ScNiAlN (P4/nmm)

The starting structure is a guess, made by putting other elements into a structure that a learned potential had relaxed, and scaling its cell.

Method
Structure relaxed by r2SCAN in our DFT code. Also run on that structure: the hybrid HSE06 (our DFT code). Relaxed separately: PBEsol (our DFT code) and the machine-learned potential PET-OMat-S.

Computing times, on virtual CPUs of a shared Intel Xeon server
Method | k-points | One run
r2SCAN (our DFT code) | 11×11×4 | 85 s on 1 CPU
r2SCAN (VASP) | 11×11×4 | not given
PBEsol (our DFT code) | 11×11×4 | 60 s on 1 CPU
MS-B86bl (VASP) | 11×11×4 | not given
r2SCAN+rVV10 (our DFT code) | 11×11×4 | 58 s on 1 CPU
HSE06 (our DFT code) | 10×10×4 | 1.8 min on 4 CPUs
PET-OMat-S | n/a | under 1 s on 1 CPU
PBEsol+DMFT (w2dynamics) | 10×10×4 | not given
One run is the wall time to compute the 8-atom cell from scratch, at fixed geometry with those k-points, plus any analysis of its bands, orbitals and charges, which differs between methods. DMFT's k-points and times are for primitive cells, which can have fewer atoms, and one run covers its bands and all the iterations of its loop.

The properties listed below are for a state with no moment on Ni. HSE06 tends to make a metal's bands too wide and its moments too large, so a GGA is often nearer to measurement. The density of states is a broadened average over interpolated bands, and can be 20% or more from the value at the Fermi level itself.

Structure
The crystal is tetragonal (P4/nmm). Its primitive cell in JSON:
{"lattice_angstrom": [[3.3452, 0.0, 0.0], [0.0, 3.3452, 0.0], [0.0, 0.0, 9.1555]], "species": ["N", "N", "Al", "Al", "Sc", "Sc", "Ni", "Ni"], "fractional": [[0.5, 0.0, 0.6145], [0.0, 0.5, 0.3855], [0.5, 0.0, 0.8206], [0.0, 0.5, 0.1794], [0.5, 0.0, 0.3842], [0.0, 0.5, 0.6158], [0.0, 0.0, 0.0], [0.5, 0.5, 0.0]]}

Stability
At 0 K, PBEsol finds no imaginary vibration at the zone centre.

Properties
Property | r2SCAN | HSE06 | PBEsol | PET-OMat-S
Formation energy (eV/atom) | −1.058 | n/a | −1.016 | −0.971
Volume per atom (Å³) | 12.81 | n/a | 12.66 | 13.03
Bulk modulus (GPa) | n/a | n/a | 153 | 137
Density of states at E_F (states/eV per atom) | 0.38 | 0.23 | 0.44 | n/a
Shear modulus (GPa) | n/a | n/a | 59 | 59
Debye temperature from elasticity (K) | n/a | n/a | 505 | 507
Highest phonon at Γ (cm⁻¹) | n/a | n/a | 690 | 673

It has no band gap in r2SCAN, and the states at the Fermi level are mainly Ni d and Sc d. It has none in HSE06 either. Dynamical mean-field theory (PBEsol+DMFT in w2dynamics; U = 8.9 eV and J = 0.93 eV on Ni d; a static U of 6 eV on N p) describes the paramagnet at 600 K. Such results depend on U and J, and some true Mott insulators stay metals. The paramagnet is a Fermi liquid. It has a mass enhancement of 1.2 and no large unscreened d moment.